Relaxed structures from a DFT study of the etch step (*O)2SiF2 + HCl(g) → (*O)SiClF2 + *OH (HCl breaking the Si-O back bond) on α-quartz SiO2(0001) with 9.7 geminal silanols per nm²

They can include metastable forms and reference structures, such as a clean host or a free molecule. Learned potentials proposed many of the starting structures, and made any amorphous part.

A slab (ClF2H27O82Si35), relaxed in r2SCAN+rVV10 with the first 56 atoms held:
147
Lattice="12.8783 0 0 -6.4392 11.153 0 0 0 25" pbc="T T F"
O 4.898 0.035 6
H 0.004 0.703 6.009
O 0.299 1.628 6
H 8.283 2.296 6.009
O 8.578 3.221 6
H 3.683 3.89 6.009
O 3.978 4.815 6
H -0.916 5.483 6.009
O -0.621 6.408 6
H 7.363 7.076 6.009
O 7.658 8.001 6
H 2.764 8.669 6.009
O 3.058 9.595 6
H -1.836 10.263 6.009
H 6.634 0.006 6.192
H 2.035 1.599 6.192
H 10.314 3.192 6.192
H 5.714 4.786 6.192
H 1.115 6.379 6.192
H -3.484 7.972 6.192
H 4.794 9.565 6.192
O 7.541 0.274 6.441
O 2.942 1.867 6.441
O -1.658 3.46 6.441
O 6.621 5.053 6.441
O 2.022 6.647 6.441
O -2.578 8.24 6.441
O 5.701 9.833 6.441
Si 4.106 0.968 7.098
Si -0.493 2.562 7.098
Si 7.786 4.155 7.098
Si 3.187 5.748 7.098
Si -1.413 7.341 7.098
Si 6.866 8.935 7.098
Si 2.267 10.528 7.098
O 9.677 0.513 7.697
O 5.077 2.107 7.697
O 0.478 3.7 7.697
O 8.757 5.293 7.697
O 4.157 6.887 7.697
O -0.442 8.48 7.697
O -5.042 10.073 7.697
O -0.869 1.538 8.291
O 7.41 3.131 8.291
O 2.81 4.724 8.291
O -1.789 6.317 8.291
O 6.49 7.911 8.291
O 1.891 9.504 8.291
O -2.709 11.097 8.291
Si 10.744 0.739 8.89
Si 6.144 2.333 8.89
Si 1.545 3.926 8.89
Si -3.054 5.519 8.89
Si 5.225 7.113 8.89
Si 0.625 8.706 8.89
Si -3.974 10.299 8.89
O 6.636 0.911 9.467
O 2.029 2.514 9.499
O 10.295 4.104 9.496
O 5.699 5.693 9.486
O 1.1 7.289 9.489
O -3.495 8.885 9.492
O 4.784 10.471 9.474
O 10.054 1.573 10.087
O 5.47 3.159 10.101
O 0.858 4.766 10.089
O 9.146 6.368 10.097
O 4.533 7.944 10.088
O -0.063 9.536 10.09
O -4.656 11.134 10.093
Si 1.729 1.473 10.699
Si 10.011 3.063 10.701
Si 5.422 4.658 10.696
Si 0.824 6.258 10.702
Si -3.768 7.861 10.713
Si 4.477 9.441 10.68
Si -0.105 11.036 10.674
O 4.862 0.115 11.295
O 0.265 1.682 11.338
O 3.012 9.67 11.316
O 8.553 3.282 11.359
O 3.96 4.851 11.351
O -0.619 6.487 11.389
O 7.669 8.114 11.402
O 7.435 0.107 11.833
O -1.739 3.28 11.837
O 6.553 4.895 11.827
O 1.968 6.48 11.823
O -2.628 8.098 11.838
O 5.594 9.666 11.824
O 2.846 1.68 11.857
Si 4.171 0.991 12.457
Si -0.442 2.578 12.486
Si 7.847 4.2 12.489
Si 3.263 5.782 12.476
Si -1.339 7.402 12.515
Si 6.891 9.009 12.505
Si 2.321 10.589 12.457
O 9.8 0.558 12.951
O 5.214 2.074 13.024
O 0.628 3.674 12.993
O 8.91 5.291 13.019
O 4.34 6.858 12.991
O -5.001 10.183 13.041
O -0.296 8.5 13.069
O 3.769 0.044 13.716
O -0.855 1.689 13.768
O 7.399 3.335 13.775
O 2.813 4.92 13.77
O -1.805 6.539 13.795
O 6.476 8.138 13.793
O 1.925 9.711 13.754
Si -3.958 10.402 14.23
Si 10.746 0.815 14.253
Si 6.165 2.43 14.291
Si 1.551 4.045 14.267
Si -2.981 5.542 14.282
Si 5.257 7.2 14.289
Si 0.709 8.806 14.307
O -2.136 4.275 14.831
O 1.44 7.513 14.948
F -3.486 9.039 14.854
O 4.943 10.657 14.91
O 6.921 1.186 14.989
O 2.298 2.782 14.974
O 6.043 5.951 14.953
H 10.322 3.435 15.117
H 4.505 9.822 15.146
H 6.53 0.326 15.236
H 5.63 5.099 15.192
H 1.002 6.666 15.168
H 8.923 1.581 15.305
O 9.879 1.754 15.283
H 4.304 3.153 15.305
O 5.26 3.326 15.32
H -0.317 4.741 15.264
O 0.642 4.926 15.296
H 3.357 7.805 15.298
O 4.307 8.018 15.335
F 1.807 0.063 15.405
H 1.803 2.053 15.365
H 8.061 6.281 15.366
O -0.075 9.716 15.416
O 9.021 6.204 15.487
H -0.716 9.251 15.978
H -2.797 7.152 16.536
Cl -1.754 7.573 17.22

A slab (ClF2H27O82Si35), relaxed in r2SCAN+rVV10 with the first 56 atoms held:
147
Lattice="12.8783 0 0 -6.4392 11.153 0 0 0 25" pbc="T T F"
O 4.898 0.035 6
H 0.004 0.703 6.009
O 0.299 1.628 6
H 8.283 2.296 6.009
O 8.578 3.221 6
H 3.683 3.89 6.009
O 3.978 4.815 6
H -0.916 5.483 6.009
O -0.621 6.408 6
H 7.363 7.076 6.009
O 7.658 8.001 6
H 2.764 8.669 6.009
O 3.058 9.595 6
H -1.836 10.263 6.009
H 6.634 0.006 6.192
H 2.035 1.599 6.192
H 10.314 3.192 6.192
H 5.714 4.786 6.192
H 1.115 6.379 6.192
H -3.484 7.972 6.192
H 4.794 9.565 6.192
O 7.541 0.274 6.441
O 2.942 1.867 6.441
O -1.658 3.46 6.441
O 6.621 5.053 6.441
O 2.022 6.647 6.441
O -2.578 8.24 6.441
O 5.701 9.833 6.441
Si 4.106 0.968 7.098
Si -0.493 2.562 7.098
Si 7.786 4.155 7.098
Si 3.187 5.748 7.098
Si -1.413 7.341 7.098
Si 6.866 8.935 7.098
Si 2.267 10.528 7.098
O 9.677 0.513 7.697
O 5.077 2.107 7.697
O 0.478 3.7 7.697
O 8.757 5.293 7.697
O 4.157 6.887 7.697
O -0.442 8.48 7.697
O -5.042 10.073 7.697
O -0.869 1.538 8.291
O 7.41 3.131 8.291
O 2.81 4.724 8.291
O -1.789 6.317 8.291
O 6.49 7.911 8.291
O 1.891 9.504 8.291
O -2.709 11.097 8.291
Si 10.744 0.739 8.89
Si 6.144 2.333 8.89
Si 1.545 3.926 8.89
Si -3.054 5.519 8.89
Si 5.225 7.113 8.89
Si 0.625 8.706 8.89
Si -3.974 10.299 8.89
O 6.632 0.912 9.468
O 2.04 2.518 9.502
O 10.316 4.097 9.465
O 5.683 5.689 9.49
O 1.095 7.301 9.527
O -3.504 8.879 9.483
O 4.79 10.474 9.474
O 10.029 1.563 10.074
O 5.473 3.159 10.105
O 0.849 4.767 10.081
O 9.149 6.358 10.098
O 4.542 7.947 10.093
O -0.069 9.552 10.085
O -4.638 11.14 10.101
Si 1.747 1.481 10.706
Si 9.982 3.061 10.659
Si 5.413 4.656 10.704
Si 0.812 6.246 10.723
Si -3.771 7.854 10.704
Si 4.496 9.445 10.683
Si -0.096 11.046 10.685
O 0.273 1.694 11.33
O 8.513 3.317 11.263
O 3.038 9.67 11.336
O 4.896 0.153 11.354
O 3.95 4.83 11.368
O -0.638 6.461 11.406
O 7.66 8.084 11.384
O 7.467 0.121 11.822
O -1.797 3.247 11.822
O 6.537 4.912 11.838
O -2.628 8.106 11.822
O 5.625 9.679 11.813
O 2.857 1.7 11.87
O 1.946 6.43 11.865
Si -0.474 2.595 12.448
Si 7.865 4.222 12.438
Si 4.185 1.036 12.504
Si 3.239 5.718 12.517
Si -1.356 7.397 12.517
Si 6.903 8.983 12.495
Si 2.345 10.605 12.461
O 0.535 3.762 12.917
O 9.828 0.57 12.958
O 8.948 5.297 12.951
O -0.287 8.493 13.036
O -4.941 10.113 13.033
O 5.205 2.123 13.111
O 4.297 6.795 13.063
O 7.477 3.306 13.704
O 3.756 0.092 13.757
O -0.824 1.712 13.761
O 2.78 4.807 13.786
O -1.845 6.593 13.824
O 6.455 8.118 13.771
O 1.928 9.736 13.76
Si 1.419 4.07 14.229
Si -3.932 10.373 14.242
Si 10.781 0.824 14.255
Si 6.26 2.442 14.309
Si -3.025 5.57 14.283
Si 5.249 7.193 14.318
Si 0.707 8.817 14.274
O -2.128 4.311 14.801
O 1.442 7.548 14.947
F -3.343 9.051 14.864
O 5.001 10.667 14.887
O 6.983 1.16 14.971
H 1.177 1.984 15.022
O 1.854 2.674 14.974
O 6.05 5.975 15.007
H 10.339 3.484 15.122
H 1.003 6.689 15.135
H 4.572 9.831 15.144
H 6.578 0.294 15.174
H -0.397 4.845 15.22
O 0.565 5.039 15.222
H 8.972 1.568 15.335
O 9.927 1.748 15.303
H 5.691 5.097 15.25
H 7.962 6.182 15.325
H 3.366 7.858 15.313
O 4.318 8.057 15.345
O 5.54 3.401 15.413
O -0.129 9.726 15.358
F -4.695 11.107 15.408
O 8.923 6.142 15.46
H -1.025 9.442 15.567
H 5.018 2.984 16.12
H 2.812 2.27 16.311
Cl 3.598 1.9 17.309

A slab (ClF2H27O82Si35), relaxed in r2SCAN+rVV10 with the first 56 atoms held:
147
Lattice="12.8783 0 0 -6.4392 11.153 0 0 0 25" pbc="T T F"
O 4.898 0.035 6
H 0.004 0.703 6.009
O 0.299 1.628 6
H 8.283 2.296 6.009
O 8.578 3.221 6
H 3.683 3.89 6.009
O 3.978 4.815 6
H -0.916 5.483 6.009
O -0.621 6.408 6
H 7.363 7.076 6.009
O 7.658 8.001 6
H 2.764 8.669 6.009
O 3.058 9.595 6
H -1.836 10.263 6.009
H 6.634 0.006 6.192
H 2.035 1.599 6.192
H 10.314 3.192 6.192
H 5.714 4.786 6.192
H 1.115 6.379 6.192
H -3.484 7.972 6.192
H 4.794 9.565 6.192
O 7.541 0.274 6.441
O 2.942 1.867 6.441
O -1.658 3.46 6.441
O 6.621 5.053 6.441
O 2.022 6.647 6.441
O -2.578 8.24 6.441
O 5.701 9.833 6.441
Si 4.106 0.968 7.098
Si -0.493 2.562 7.098
Si 7.786 4.155 7.098
Si 3.187 5.748 7.098
Si -1.413 7.341 7.098
Si 6.866 8.935 7.098
Si 2.267 10.528 7.098
O 9.677 0.513 7.697
O 5.077 2.107 7.697
O 0.478 3.7 7.697
O 8.757 5.293 7.697
O 4.157 6.887 7.697
O -0.442 8.48 7.697
O -5.042 10.073 7.697
O -0.869 1.538 8.291
O 7.41 3.131 8.291
O 2.81 4.724 8.291
O -1.789 6.317 8.291
O 6.49 7.911 8.291
O 1.891 9.504 8.291
O -2.709 11.097 8.291
Si 10.744 0.739 8.89
Si 6.144 2.333 8.89
Si 1.545 3.926 8.89
Si -3.054 5.519 8.89
Si 5.225 7.113 8.89
Si 0.625 8.706 8.89
Si -3.974 10.299 8.89
O 6.634 0.912 9.472
O 2.031 2.513 9.494
O 10.291 4.104 9.499
O 5.7 5.69 9.475
O 1.083 7.284 9.492
O -3.501 8.883 9.49
O 4.793 10.473 9.475
O 10.056 1.573 10.089
O 5.474 3.162 10.102
O 0.853 4.761 10.09
O 9.145 6.366 10.095
O 4.541 7.946 10.092
O -0.059 9.537 10.091
O -4.65 11.133 10.096
Si 1.736 1.473 10.696
Si 10.017 3.063 10.707
Si 5.435 4.663 10.693
Si 0.81 6.252 10.705
Si -3.77 7.858 10.711
Si 4.496 9.445 10.685
Si -0.099 11.034 10.679
O 4.869 0.106 11.307
O 0.274 1.674 11.34
O 3.032 9.678 11.321
O 8.563 3.273 11.38
O 3.975 4.863 11.356
O -0.626 6.468 11.414
O 7.669 8.097 11.405
O 7.445 0.104 11.834
O 2.858 1.69 11.847
O -1.72 3.281 11.83
O 6.576 4.914 11.809
O 1.963 6.483 11.815
O -2.626 8.1 11.83
O 5.617 9.668 11.827
Si 4.179 1.002 12.454
Si -0.428 2.579 12.485
Si 7.865 4.225 12.49
Si 3.266 5.801 12.464
Si -1.35 7.402 12.524
Si 6.905 8.994 12.515
Si 2.337 10.595 12.459
O 9.806 0.57 12.958
O 5.235 2.087 13.001
O 0.658 3.664 12.985
O 8.948 5.299 13.004
O 4.325 6.898 12.974
O -0.298 8.509 13.052
O -4.96 10.141 13.054
O 3.767 0.085 13.731
O -0.843 1.696 13.769
O 7.378 3.39 13.787
O 2.825 4.947 13.767
O -1.825 6.593 13.834
O 6.473 8.129 13.802
O 1.943 9.705 13.751
Si 10.756 0.829 14.259
Si 6.183 2.426 14.273
Si 1.567 4.061 14.261
Si -2.993 5.568 14.313
Si 5.233 7.212 14.285
Si 0.708 8.818 14.284
Si -3.959 10.446 14.26
O -2.095 4.308 14.82
O 5.989 5.934 14.931
O 4.949 10.667 14.911
O 6.985 1.203 14.953
O 2.349 2.825 14.979
O 1.42 7.529 14.952
F -3.442 9.144 14.976
H 10.368 3.474 15.127
H 0.99 6.67 15.144
H 6.605 0.337 15.207
H 4.255 3.13 15.18
H -0.327 4.738 15.213
H 5.55 5.125 15.236
H 4.501 9.84 15.156
H 8.938 1.609 15.301
O 9.897 1.773 15.287
O 0.633 4.933 15.273
H 3.336 7.821 15.296
O 4.288 8.024 15.338
F 1.731 0.145 15.357
H 1.891 2.081 15.387
O 5.214 3.196 15.363
H 8.018 6.215 15.356
O -0.071 9.761 15.375
O 8.972 6.146 15.505
H -0.946 9.51 15.685
H 4.899 1.816 16.779
Cl 4.398 0.754 17.326

A slab (ClF2H27O82Si35), relaxed in r2SCAN+rVV10 with the first 56 atoms held:
147
Lattice="12.8783 0 0 -6.4392 11.153 0 0 0 25" pbc="T T F"
O 4.898 0.035 6
H 0.004 0.703 6.009
O 0.299 1.628 6
H 8.283 2.296 6.009
O 8.578 3.221 6
H 3.683 3.89 6.009
O 3.978 4.815 6
H -0.916 5.483 6.009
O -0.621 6.408 6
H 7.363 7.076 6.009
O 7.658 8.001 6
H 2.764 8.669 6.009
O 3.058 9.595 6
H -1.836 10.263 6.009
H 6.634 0.006 6.192
H 2.035 1.599 6.192
H 10.314 3.192 6.192
H 5.714 4.786 6.192
H 1.115 6.379 6.192
H -3.484 7.972 6.192
H 4.794 9.565 6.192
O 7.541 0.274 6.441
O 2.942 1.867 6.441
O -1.658 3.46 6.441
O 6.621 5.053 6.441
O 2.022 6.647 6.441
O -2.578 8.24 6.441
O 5.701 9.833 6.441
Si 4.106 0.968 7.098
Si -0.493 2.562 7.098
Si 7.786 4.155 7.098
Si 3.187 5.748 7.098
Si -1.413 7.341 7.098
Si 6.866 8.935 7.098
Si 2.267 10.528 7.098
O 9.677 0.513 7.697
O 5.077 2.107 7.697
O 0.478 3.7 7.697
O 8.757 5.293 7.697
O 4.157 6.887 7.697
O -0.442 8.48 7.697
O -5.042 10.073 7.697
O -0.869 1.538 8.291
O 7.41 3.131 8.291
O 2.81 4.724 8.291
O -1.789 6.317 8.291
O 6.49 7.911 8.291
O 1.891 9.504 8.291
O -2.709 11.097 8.291
Si 10.744 0.739 8.89
Si 6.144 2.333 8.89
Si 1.545 3.926 8.89
Si -3.054 5.519 8.89
Si 5.225 7.113 8.89
Si 0.625 8.706 8.89
Si -3.974 10.299 8.89
O 6.635 0.912 9.468
O 2.033 2.514 9.498
O 10.299 4.103 9.49
O 5.695 5.69 9.481
O 1.087 7.289 9.504
O -3.501 8.881 9.487
O 4.788 10.472 9.475
O 10.051 1.571 10.086
O 5.473 3.161 10.103
O 0.853 4.764 10.088
O 9.146 6.364 10.095
O 4.539 7.946 10.091
O -0.061 9.541 10.089
O -4.648 11.134 10.096
Si 1.737 1.475 10.699
Si 10.011 3.063 10.695
Si 5.43 4.661 10.697
Si 0.813 6.251 10.712
Si -3.77 7.857 10.708
Si 4.492 9.444 10.685
Si -0.097 11.038 10.677
O 4.874 0.116 11.31
O 0.272 1.678 11.339
O 8.553 3.286 11.349
O 3.032 9.676 11.331
O 3.971 4.852 11.364
O -0.626 6.465 11.417
O 7.666 8.095 11.398
O 7.45 0.111 11.829
O -1.736 3.276 11.827
O 6.567 4.914 11.817
O 1.962 6.466 11.831
O -2.625 8.104 11.825
O 5.618 9.673 11.82
O 2.855 1.688 11.856
Si 4.184 1.007 12.46
Si -0.438 2.583 12.477
Si 7.869 4.227 12.476
Si 3.264 5.78 12.484
Si -1.35 7.404 12.522
Si 6.903 8.995 12.506
Si 2.337 10.602 12.462
O 9.812 0.573 12.959
O 5.23 2.091 13.02
O 0.634 3.685 12.971
O 8.952 5.304 12.985
O 4.325 6.87 13
O -0.294 8.511 13.044
O -4.957 10.141 13.041
O 3.771 0.078 13.731
O -0.838 1.703 13.769
O 7.412 3.373 13.769
O 2.82 4.913 13.782
O -1.833 6.602 13.835
O 6.471 8.137 13.795
O 1.932 9.727 13.76
Si -3.946 10.418 14.244
Si 10.76 0.832 14.26
Si 6.188 2.458 14.281
Si 1.529 4.069 14.259
Si -3.002 5.574 14.304
Si 5.245 7.212 14.297
Si 0.703 8.824 14.284
O -2.101 4.315 14.809
O 1.431 7.541 14.943
F -3.421 9.105 14.932
O 4.961 10.673 14.911
O 6.963 1.222 14.971
O 2.221 2.794 15.01
O 6.012 5.957 14.963
H 10.364 3.484 15.125
H 0.996 6.685 15.141
H 6.555 0.378 15.243
H 1.685 2.026 15.239
H 4.306 3.194 15.227
H -0.353 4.78 15.204
H 5.606 5.101 15.195
H 4.522 9.838 15.151
H 8.943 1.613 15.308
O 9.902 1.772 15.292
O 5.261 3.338 15.308
O 0.608 4.976 15.252
H 7.997 6.196 15.348
H 3.349 7.841 15.297
O 4.3 8.047 15.335
F 1.75 0.097 15.367
O -0.111 9.738 15.376
O 8.953 6.141 15.492
H -1.016 9.486 15.586
H 3.537 1.398 16.979
Cl 4.377 0.493 17.323

A slab (ClF2H27O82Si35), relaxed in r2SCAN+rVV10 with the first 56 atoms held:
147
Lattice="12.8783 0 0 -6.4392 11.153 0 0 0 25" pbc="T T F"
O 4.898 0.035 6
H 0.004 0.703 6.009
O 0.299 1.628 6
H 8.283 2.296 6.009
O 8.578 3.221 6
H 3.683 3.89 6.009
O 3.978 4.815 6
H -0.916 5.483 6.009
O -0.621 6.408 6
H 7.363 7.076 6.009
O 7.658 8.001 6
H 2.764 8.669 6.009
O 3.058 9.595 6
H -1.836 10.263 6.009
H 6.634 0.006 6.192
H 2.035 1.599 6.192
H 10.314 3.192 6.192
H 5.714 4.786 6.192
H 1.115 6.379 6.192
H -3.484 7.972 6.192
H 4.794 9.565 6.192
O 7.541 0.274 6.441
O 2.942 1.867 6.441
O -1.658 3.46 6.441
O 6.621 5.053 6.441
O 2.022 6.647 6.441
O -2.578 8.24 6.441
O 5.701 9.833 6.441
Si 4.106 0.968 7.098
Si -0.493 2.562 7.098
Si 7.786 4.155 7.098
Si 3.187 5.748 7.098
Si -1.413 7.341 7.098
Si 6.866 8.935 7.098
Si 2.267 10.528 7.098
O 9.677 0.513 7.697
O 5.077 2.107 7.697
O 0.478 3.7 7.697
O 8.757 5.293 7.697
O 4.157 6.887 7.697
O -0.442 8.48 7.697
O -5.042 10.073 7.697
O -0.869 1.538 8.291
O 7.41 3.131 8.291
O 2.81 4.724 8.291
O -1.789 6.317 8.291
O 6.49 7.911 8.291
O 1.891 9.504 8.291
O -2.709 11.097 8.291
Si 10.744 0.739 8.89
Si 6.144 2.333 8.89
Si 1.545 3.926 8.89
Si -3.054 5.519 8.89
Si 5.225 7.113 8.89
Si 0.625 8.706 8.89
Si -3.974 10.299 8.89
O 6.624 0.911 9.477
O 2.045 2.523 9.515
O 10.3 4.107 9.497
O 5.707 5.694 9.479
O 1.082 7.287 9.498
O -3.475 8.89 9.484
O 4.787 10.469 9.473
O 10.055 1.571 10.086
O 5.474 3.163 10.101
O 0.858 4.767 10.092
O 9.143 6.384 10.092
O 4.494 7.931 10.068
O -0.062 9.539 10.092
O -4.652 11.14 10.087
Si 1.743 1.47 10.709
Si 10.008 3.061 10.695
Si 5.432 4.662 10.689
Si 0.829 6.255 10.713
Si -3.744 7.88 10.717
Si 4.441 9.427 10.66
Si -0.118 11.035 10.683
O 4.854 0.105 11.321
O 0.267 1.697 11.319
O 8.541 3.267 11.333
O 2.963 9.685 11.256
O 3.973 4.856 11.351
O 7.72 8.203 11.428
O -0.593 6.46 11.45
O -1.747 3.276 11.837
O 6.568 4.915 11.81
O 1.99 6.494 11.815
O -2.584 8.095 11.822
O 5.511 9.593 11.842
O 7.414 0.114 11.852
O 2.842 1.664 11.89
Si 2.318 10.592 12.429
Si 4.17 0.98 12.487
Si -0.437 2.588 12.468
Si 7.863 4.212 12.458
Si 3.282 5.794 12.469
Si -1.334 7.393 12.549
Si 6.874 9.053 12.515
O 9.812 0.551 12.922
O 5.209 2.082 13.042
O 0.634 3.68 12.983
O 8.964 5.276 12.958
O 4.354 6.866 12.995
O -5.157 10.335 13.031
O -0.29 8.49 13.118
H -5.687 10.895 13.615
O -0.828 1.666 13.739
O 1.965 9.695 13.728
O 3.824 0.02 13.752
O 7.409 3.364 13.753
O 2.82 4.934 13.761
O -1.837 6.562 13.839
O 6.507 8.13 13.788
Si 10.759 0.802 14.221
Si 6.19 2.453 14.283
Si 1.544 4.085 14.254
Si -2.994 5.512 14.281
Si 5.286 7.206 14.283
Si 0.758 8.803 14.31
O -2.08 4.257 14.774
O 4.998 10.648 14.851
O 6.986 1.22 14.964
O 2.265 2.844 15.027
O 6.045 5.944 14.951
O 1.469 7.518 14.982
H 10.385 3.432 15.103
H 1.036 6.65 15.136
H 4.576 9.806 15.105
H -0.35 4.786 15.177
O 0.609 4.982 15.248
H 5.63 5.092 15.183
Si -3.169 10.869 15.202
H 6.602 0.378 15.266
H 8.938 1.58 15.265
O 9.902 1.721 15.27
O 5.302 3.343 15.332
H 7.991 6.097 15.327
H 3.396 7.82 15.309
O 4.344 8.04 15.33
H 4.352 3.155 15.367
O 0.032 9.75 15.44
F 1.807 0.256 15.482
H 1.716 2.198 15.482
O 8.946 6.021 15.488
Cl -3.166 8.92 15.663
H -0.62 9.338 16.015
F 4.176 0.486 16.245

A slab (ClF2H27O82Si35), relaxed in r2SCAN+rVV10 with the first 56 atoms held:
147
Lattice="12.8783 0 0 -6.4392 11.153 0 0 0 25" pbc="T T F"
O 4.898 0.035 6
H 0.004 0.703 6.009
O 0.299 1.628 6
H 8.283 2.296 6.009
O 8.578 3.221 6
H 3.683 3.89 6.009
O 3.978 4.815 6
H -0.916 5.483 6.009
O -0.621 6.408 6
H 7.363 7.076 6.009
O 7.658 8.001 6
H 2.764 8.669 6.009
O 3.058 9.595 6
H -1.836 10.263 6.009
H 6.634 0.006 6.192
H 2.035 1.599 6.192
H 10.314 3.192 6.192
H 5.714 4.786 6.192
H 1.115 6.379 6.192
H -3.484 7.972 6.192
H 4.794 9.565 6.192
O 7.541 0.274 6.441
O 2.942 1.867 6.441
O -1.658 3.46 6.441
O 6.621 5.053 6.441
O 2.022 6.647 6.441
O -2.578 8.24 6.441
O 5.701 9.833 6.441
Si 4.106 0.968 7.098
Si -0.493 2.562 7.098
Si 7.786 4.155 7.098
Si 3.187 5.748 7.098
Si -1.413 7.341 7.098
Si 6.866 8.935 7.098
Si 2.267 10.528 7.098
O 9.677 0.513 7.697
O 5.077 2.107 7.697
O 0.478 3.7 7.697
O 8.757 5.293 7.697
O 4.157 6.887 7.697
O -0.442 8.48 7.697
O -5.042 10.073 7.697
O -0.869 1.538 8.291
O 7.41 3.131 8.291
O 2.81 4.724 8.291
O -1.789 6.317 8.291
O 6.49 7.911 8.291
O 1.891 9.504 8.291
O -2.709 11.097 8.291
Si 10.744 0.739 8.89
Si 6.144 2.333 8.89
Si 1.545 3.926 8.89
Si -3.054 5.519 8.89
Si 5.225 7.113 8.89
Si 0.625 8.706 8.89
Si -3.974 10.299 8.89
O 6.611 0.911 9.487
O 2.048 2.525 9.517
O 10.299 4.105 9.493
O 5.708 5.697 9.482
O 1.085 7.291 9.505
O -3.482 8.886 9.479
O 4.792 10.469 9.469
O 10.052 1.572 10.086
O 5.478 3.168 10.1
O 0.856 4.766 10.089
O 9.146 6.378 10.095
O 4.497 7.932 10.069
O -0.067 9.541 10.09
O -4.649 11.14 10.087
Si 1.748 1.47 10.709
Si 10.009 3.064 10.695
Si 5.438 4.665 10.694
Si 0.825 6.252 10.715
Si -3.745 7.876 10.713
Si 4.445 9.429 10.656
Si -0.124 11.031 10.693
O 2.967 9.692 11.249
O 0.272 1.69 11.322
O 4.854 0.092 11.352
O 8.552 3.286 11.35
O 3.979 4.856 11.358
O -0.604 6.455 11.44
O 7.714 8.177 11.423
O -1.742 3.277 11.834
O 6.574 4.923 11.814
O 1.981 6.478 11.826
O -2.583 8.107 11.811
O 5.518 9.598 11.836
O 7.418 0.112 11.853
O 2.845 1.664 11.893
Si 2.325 10.594 12.426
Si 4.178 0.999 12.5
Si -0.434 2.589 12.463
Si 7.875 4.237 12.473
Si 3.279 5.785 12.478
Si -1.329 7.407 12.534
Si 6.879 9.045 12.501
O 9.814 0.556 12.919
O 5.228 2.115 13.007
O 0.634 3.683 12.975
O 8.963 5.309 12.98
O 4.341 6.867 13.004
O -5.123 10.324 12.982
O -0.26 8.498 13.068
H -5.657 10.938 13.505
O -0.824 1.671 13.738
O 1.982 9.685 13.719
O 3.847 0.106 13.816
O 7.417 3.386 13.767
O 2.825 4.912 13.767
O -1.826 6.609 13.844
O 6.499 8.145 13.786
Si 10.754 0.819 14.222
Si 6.194 2.464 14.267
Si 1.541 4.069 14.254
Si -2.997 5.58 14.301
Si 5.28 7.218 14.285
Si 0.768 8.789 14.282
O -2.094 4.316 14.803
O 6.983 1.217 14.933
O 4.975 10.668 14.873
O 2.239 2.808 15.016
O 6.041 5.959 14.955
O 1.465 7.504 14.968
H 10.368 3.484 15.107
H 1.033 6.634 15.118
H 4.554 9.821 15.109
Si -3.275 10.726 15.14
H 6.593 0.372 15.22
H 8.934 1.612 15.248
H -0.351 4.787 15.178
O 0.611 4.972 15.247
H 5.627 5.108 15.188
F -3.3 9.162 15.167
O 9.897 1.758 15.252
H 4.344 3.145 15.341
O 5.295 3.329 15.328
H 8.002 6.199 15.342
H 3.391 7.827 15.307
O 4.338 8.052 15.332
F 1.702 0.125 15.397
H 1.681 2.154 15.449
O 0.018 9.729 15.397
O 8.958 6.135 15.494
H -0.464 9.315 16.117
Cl 4.17 0.221 16.783
